Relaxed structures from a DFT study of one Y atom on free-standing monolayer h-BN with a six-atom hole (one ring) whose 6 rim atoms each carry one H

They can include metastable forms and reference structures, such as a clean host or a free molecule. Learned potentials proposed many of the starting structures, and made any amorphous part.

A slab (B33H6N33Y, net moment 1 μB), relaxed in r2SCAN+rVV10:
73
Lattice="14.9964 0 0 -7.4982 12.9873 0 0 0 14" pbc="T T F"
H 5.621 11.873 5.945
H 7.472 11.267 6.315
H 13.503 0.821 6.429
H 0.011 1.941 6.623
N 4.951 11.5 6.634
H -5.797 11.993 6.583
B 4.972 10.038 6.742
B 3.702 12.249 6.742
N 11.235 0.697 6.784
B 12.488 1.419 6.807
N 0.002 2.936 6.77
N 12.498 2.857 6.845
B -1.254 3.599 6.844
N 3.724 9.349 6.844
N 6.226 9.367 6.808
N -4.946 11.501 6.808
N 3.751 0.715 6.937
N 8.741 0.706 6.922
B 9.986 1.429 6.878
N 2.505 2.873 6.922
N 9.995 2.869 6.915
B 1.249 3.602 6.883
B 3.755 3.6 6.937
B 8.746 3.597 6.943
B 11.247 3.588 6.902
N -1.257 5.038 6.932
N 1.248 5.04 6.95
N 3.748 5.039 6.94
N 6.247 5.04 6.945
N 8.744 5.038 6.948
N 11.243 5.032 6.937
B 4.997 5.76 6.932
B 7.496 5.767 6.945
B 9.993 5.762 6.945
N 4.99 7.2 6.902
N 7.491 7.208 6.927
N 9.989 7.205 6.943
B 3.736 7.908 6.905
B 6.241 7.926 6.88
B 8.739 7.942 6.918
N 8.738 9.381 6.887
B -5.002 10.077 6.88
B 2.48 10.076 6.884
B 7.481 10.138 6.932
N 2.479 11.523 6.864
B -3.746 12.249 6.913
B 1.232 12.251 6.929
N 6.248 0.71 6.964
H 1.49 0.848 7.045
B 5.005 1.435 6.95
B 7.494 1.432 6.95
B 2.534 1.451 6.966
N 5.001 2.876 6.951
N 7.498 2.874 6.952
B 6.251 3.6 6.953
B -2.506 5.757 6.954
B -0.007 5.756 6.955
B 2.494 5.756 6.954
N -2.505 7.198 6.983
N -0.008 7.198 6.982
N 2.489 7.196 6.954
B -3.755 7.921 6.966
B -1.258 7.919 6.99
B 1.239 7.917 6.966
N -3.749 9.359 6.958
N -1.256 9.362 6.997
N 1.237 9.36 6.953
B -2.506 10.084 6.982
B -0.012 10.083 6.981
N -2.498 11.53 6.986
N -0.008 11.528 6.979
B -1.255 12.252 6.984
Y 6.706 12.353 8.055

A slab (B33H6N33Y, net moment 1 μB), relaxed in r2SCAN+rVV10:
73
Lattice="14.9964 0 0 -7.4982 12.9873 0 0 0 14" pbc="T T F"
H 5.533 11.854 6.117
H 13.441 0.946 6.464
H 7.539 11.168 6.464
H 0.032 2.038 6.763
H -5.718 11.998 6.762
N 4.971 11.529 6.908
N 11.232 0.719 7.094
N 6.238 9.369 7.094
B 4.993 10.073 7.08
B 3.722 12.276 7.08
B 10 1.446 7.235
B 12.509 1.427 7.159
N 12.505 2.887 7.247
N 0.013 2.951 7.208
B 6.252 7.938 7.235
N 8.752 9.387 7.247
B 7.49 10.12 7.158
N -4.937 11.524 7.208
N 8.75 0.724 7.312
N 7.507 2.892 7.344
N 10.004 2.889 7.301
B -1.256 3.62 7.294
B 8.76 3.613 7.339
B 11.259 3.607 7.318
N 6.257 5.057 7.344
B 7.508 5.781 7.34
N 5.002 7.217 7.313
N 7.503 7.221 7.301
B 8.752 7.949 7.318
N 3.749 9.379 7.277
B -4.992 10.091 7.293
B 2.5 10.102 7.334
N 2.498 11.546 7.277
N 3.762 0.731 7.415
N 6.258 0.727 7.39
B 7.508 1.45 7.352
B 5.019 1.453 7.383
N 2.513 2.894 7.415
N 5.01 2.893 7.372
B 1.257 3.625 7.375
B 3.768 3.621 7.383
B 6.263 3.617 7.356
N -1.246 5.057 7.448
N 3.758 5.058 7.39
N 8.755 5.056 7.36
N 11.254 5.053 7.4
B 5.009 5.778 7.352
B 10.005 5.777 7.39
N 10.002 7.221 7.4
B 3.754 7.936 7.354
N -3.742 9.381 7.448
N 1.256 9.384 7.45
B -3.731 12.265 7.375
B 1.251 12.272 7.353
B 2.566 1.482 7.549
N 1.259 5.06 7.481
B -2.497 5.776 7.459
B 0.003 5.777 7.486
B 2.508 5.779 7.452
N -2.495 7.219 7.507
N 0.006 7.22 7.518
N 2.506 7.22 7.45
B -3.745 7.938 7.459
B -1.246 7.94 7.52
B 1.255 7.94 7.48
N -1.243 9.384 7.518
B -2.494 10.102 7.486
B 0.005 10.105 7.48
N -2.487 11.549 7.481
N 0.006 11.548 7.45
B -1.24 12.27 7.452
H 1.561 0.902 7.883
Y 7.064 12.737 7.859

A slab (B33H6N33Y, net moment 1 μB), relaxed in r2SCAN+rVV10:
73
Lattice="14.9964 0 0 -7.4982 12.9873 0 0 0 14" pbc="T T F"
H 12.896 1.213 5.751
Y 6.839 12.911 6.494
H 1.54 0.85 6.981
B 12.556 1.423 7.052
B 2.56 1.461 7.214
N 1.263 5.05 7.212
B 0.009 5.775 7.229
B 2.511 5.77 7.243
N 0.016 7.22 7.232
N 2.517 7.216 7.24
B 1.263 7.938 7.235
N 8.755 0.721 7.34
N 11.246 0.718 7.302
B 10.016 1.442 7.321
N 2.513 2.879 7.28
N 10.008 2.887 7.318
N 12.51 2.898 7.285
B -1.265 3.624 7.295
B 1.25 3.604 7.279
B 3.766 3.609 7.32
B 11.272 3.6 7.323
N 3.762 5.049 7.301
N -1.241 5.07 7.25
B -2.491 5.777 7.298
B 5.013 5.766 7.341
N -2.487 7.222 7.305
B -1.236 7.938 7.273
B 3.764 7.935 7.296
N -1.235 9.38 7.291
N 1.266 9.381 7.25
N 3.771 9.385 7.31
B 0.013 10.102 7.271
B 2.51 10.106 7.284
N 0.01 11.543 7.287
N 2.502 11.543 7.295
B -1.234 12.265 7.33
B 1.255 12.271 7.3
N 3.763 0.721 7.366
N 6.262 0.721 7.364
B 5.021 1.444 7.369
B 7.514 1.443 7.356
N -0.003 2.931 7.35
N 5.012 2.885 7.35
N 7.51 2.885 7.362
B 6.266 3.605 7.361
B 8.768 3.603 7.353
N 6.261 5.048 7.37
N 8.761 5.049 7.385
N 11.261 5.054 7.35
B 7.515 5.763 7.4
B 10.016 5.765 7.387
N 5.012 7.212 7.354
N 7.512 7.21 7.449
N 10.013 7.211 7.423
B -3.733 7.934 7.381
B 6.261 7.919 7.441
N -3.732 9.376 7.417
B -2.482 10.099 7.359
N -2.48 11.542 7.36
B 3.728 12.296 7.361
B 8.768 7.92 7.484
N 6.261 9.371 7.517
B 5.009 10.099 7.456
N 5.001 11.558 7.5
B -3.723 12.259 7.457
N 8.764 9.367 7.574
B 7.517 10.043 7.587
B -4.971 10.094 7.56
N -4.92 11.514 7.652
H -0.09 2.011 7.793
H 7.523 11.237 7.78
H -5.754 12.019 7.914
H 5.563 12.003 8.249

A slab (B33H6N33Y, net moment 1 μB), relaxed in r2SCAN+rVV10:
73
Lattice="14.9964 0 0 -7.4982 12.9873 0 0 0 14" pbc="T T F"
Y 0.132 0.982 5.946
H 7.498 11.254 6.942
N 6.243 0.714 7.047
B 7.494 1.432 7.045
N 7.497 2.876 7.042
B 6.242 3.593 7.045
B 8.746 3.594 7.048
N 6.247 5.037 7.044
N 8.748 5.037 7.039
B 7.496 5.754 7.037
B 9.995 5.761 7.041
N -2.5 7.211 7.012
N 0 7.216 7.037
N 2.501 7.215 7.036
N 7.498 7.199 7.04
N 9.998 7.202 7.027
B -3.75 7.929 7.007
B -1.25 7.936 7.01
B 1.251 7.937 7.024
B 3.75 7.929 7.036
B 8.748 7.916 7.041
N -3.746 9.366 7.004
N -1.248 9.374 6.992
N 1.25 9.376 7.008
N 3.747 9.367 7.041
B 7.498 10.048 7.024
B -2.498 10.096 7.008
B 0.001 10.098 7
B 2.499 10.096 7.036
N -2.492 11.535 7.032
N 0.002 11.538 7.007
B -1.249 12.259 7.024
B 1.249 12.259 7.037
N 3.733 0.71 7.105
N 8.751 0.715 7.054
N 11.262 0.715 7.15
B 2.45 1.42 7.064
B 4.98 1.429 7.073
B 10.004 1.433 7.091
N 4.991 2.877 7.063
N 10.002 2.877 7.077
B 3.744 3.6 7.111
B 11.243 3.604 7.115
N 3.748 5.046 7.088
N 11.247 5.044 7.07
N -1.252 5.06 7.129
N 1.253 5.068 7.147
B -2.506 5.775 7.063
B 0.002 5.782 7.108
B 2.507 5.778 7.084
B 4.998 5.76 7.058
N 4.998 7.203 7.051
B 6.248 7.916 7.054
N 6.252 9.362 7.07
N 8.744 9.362 7.054
B -4.992 10.087 7.078
B 4.993 10.085 7.11
N 2.496 11.537 7.06
B -3.74 12.261 7.112
B 12.505 1.442 7.187
N 2.489 2.893 7.185
N 12.502 2.89 7.21
N -4.945 11.5 7.184
N 4.946 11.498 7.226
B 3.744 12.255 7.151
B -1.269 3.637 7.252
B 1.281 3.642 7.25
N 0.003 2.93 7.361
H -5.796 11.992 7.409
H 5.811 11.988 7.379
H 13.527 0.864 7.577
H 1.468 0.865 7.681
H 0.017 2.166 8.054

A slab (B33H6N33Y, net moment 1 μB), relaxed in r2SCAN+rVV10:
73
Lattice="14.9964 0 0 -7.4982 12.9873 0 0 0 14" pbc="T T F"
H 13.116 1.127 5.744
Y 0.052 0.594 6.568
B 12.53 1.415 6.852
N 11.253 0.697 7.026
N 1.25 9.357 7.033
N 3.752 9.358 7.047
B 2.497 10.083 7.028
N 2.486 11.52 7.016
N 8.752 0.7 7.112
B 10.013 1.417 7.09
N 10.003 2.865 7.115
N 12.507 2.876 7.119
B 11.255 3.583 7.138
B -2.502 5.757 7.135
N -2.498 7.199 7.105
N 0.003 7.196 7.093
N 2.504 7.195 7.096
B -3.746 7.916 7.142
B -1.248 7.918 7.086
B 1.253 7.918 7.07
B 3.752 7.917 7.094
N -1.248 9.359 7.078
B -2.494 10.083 7.146
B 0.001 10.082 7.053
B 4.994 10.087 7.137
H 7.511 11.232 7.058
N -0.003 11.523 7.066
B 1.245 12.247 7.056
B 3.727 12.255 7.067
N 6.253 0.701 7.206
B 7.505 1.421 7.169
N 7.503 2.865 7.188
B -1.278 3.607 7.234
B 6.253 3.583 7.226
B 8.756 3.581 7.16
N -1.249 5.041 7.16
N 1.254 5.034 7.215
N 3.754 5.034 7.232
N 6.253 5.029 7.212
N 8.752 5.028 7.184
N 11.251 5.032 7.165
B 5.004 5.75 7.2
B 7.503 5.744 7.198
B 10.002 5.747 7.177
B 0.002 5.758 7.159
B 2.508 5.756 7.178
N 5.002 7.194 7.159
N 7.502 7.192 7.204
N 10.001 7.192 7.186
B 6.25 7.906 7.186
B 8.753 7.903 7.219
N -3.745 9.357 7.162
N 6.254 9.358 7.178
B 7.504 10.026 7.169
N -2.491 11.523 7.198
N 4.944 11.507 7.183
B -1.245 12.247 7.152
B 5.002 1.42 7.294
N 5.003 2.867 7.282
B 3.756 3.591 7.316
N 8.751 9.355 7.256
B -4.984 10.076 7.304
N 3.758 0.7 7.388
B 2.496 1.421 7.403
N -0.008 2.881 7.441
N 2.505 2.882 7.422
B 1.272 3.607 7.377
B -3.725 12.249 7.37
N -4.936 11.488 7.491
H 5.716 12.048 7.569
H -5.734 11.942 7.915
H 1.563 0.876 8.054
H -0.1 2.249 8.256
